Relaxed point defects in MgCd2S3 (Cmc21)

Each is one defect in a periodic cell, named by the atoms that it adds and removes. Nearby atoms may have rearranged, and its site needn't be the most stable one. Unless it was free, the lattice is the bulk crystal's, which may come from another functional.

One S vacancy (Cd32Mg16S47), relaxed in r2SCAN:
95
Lattice="12.3362 7.1238 0 -12.3362 7.1238 0 0 7.1238 13.3471" pbc="T T T"
Cd -2.014 4.729 0.02
Cd -8.208 8.311 0.049
Mg 0.018 8.259 0.025
Cd 2.066 11.868 0.001
Mg 0.077 1.156 0.123
Cd 2.08 4.713 0.068
S -6.143 11.793 2.429
S 6.161 11.798 2.434
S 0.022 8.191 2.472
S 4.199 8.338 2.544
S 8.185 8.352 2.548
S -1.959 11.911 2.55
S 2.028 4.702 2.629
S -1.976 4.77 2.574
S -4.161 8.343 2.553
S -8.197 8.381 2.613
S 2.01 11.893 2.555
S 0.183 15.424 2.61
Cd -4.128 5.912 3.328
Cd 4.157 5.917 3.334
Cd 10.362 9.449 3.301
Mg -6.159 9.515 3.333
Cd -2.015 9.474 3.333
Cd 2.056 9.467 3.334
Mg 6.182 9.524 3.336
Cd -4.113 13.042 3.321
Mg 0.033 13.095 3.333
Mg 0.037 5.909 3.376
Cd 4.136 13.063 3.351
Cd -10.157 9.544 3.897
S 0.13 5.854 5.818
S -6.217 9.582 5.777
S 6.118 9.616 5.788
S 0.002 13.086 5.792
S 4.158 5.845 5.885
S -4.182 5.879 5.888
S -1.986 9.375 5.894
S 1.982 9.451 5.885
S 10.323 9.469 5.884
S -4.139 13.027 5.886
S 4.113 13.202 5.905
Cd -8.588 8.661 6.417
Cd -10.18 11.378 6.429
Mg -6.152 11.858 6.649
Cd -2.014 4.791 6.677
Mg 0.039 8.177 6.666
Cd -4.194 8.312 6.662
Cd 4.102 8.274 6.662
Cd 8.141 8.344 6.666
Cd -2.044 11.79 6.684
Cd 2.091 11.87 6.682
Mg 6.093 11.932 6.663
Mg -0.283 15.232 6.788
S -10.343 11.828 9.049
S 4.125 15.497 9.036
S 0.012 8.192 9.117
S -6.16 11.789 9.1
S 6.149 11.794 9.114
S -4.173 8.346 9.223
S 4.177 8.317 9.215
S -1.982 11.873 9.243
S 1.993 11.884 9.23
S 10.351 11.897 9.234
S 0.009 15.332 9.157
S -4.179 15.46 9.224
Mg -6.212 9.494 9.938
Cd -8.248 12.995 9.945
Mg 0.054 5.906 9.985
Cd -2.013 9.437 10.048
Cd 2.042 9.453 10.015
Mg 6.152 9.51 10.013
Cd -4.13 13.023 10.011
Cd 8.198 13.041 9.99
Cd 4.116 13.105 9.951
Cd -2.052 16.606 10.03
Cd 2.077 16.616 10.027
Mg 0.012 13.033 10.054
S 6.168 16.681 12.406
S -8.154 13.021 12.522
S 4.178 13.016 12.526
S 0.04 13.099 12.499
S -6.17 16.679 12.466
S 0.043 20.27 12.463
S -1.939 9.416 12.617
S 2.012 9.444 12.563
S -4.153 12.998 12.569
S 8.181 13.008 12.552
S -1.971 16.565 12.578
S 2.002 16.566 12.566
Mg -6.169 11.835 13.322
Mg 6.176 11.848 13.328
Cd -4.127 15.429 13.344
Cd 4.153 15.43 13.338
Cd 8.208 15.439 13.327
Cd -2.004 19.007 13.334
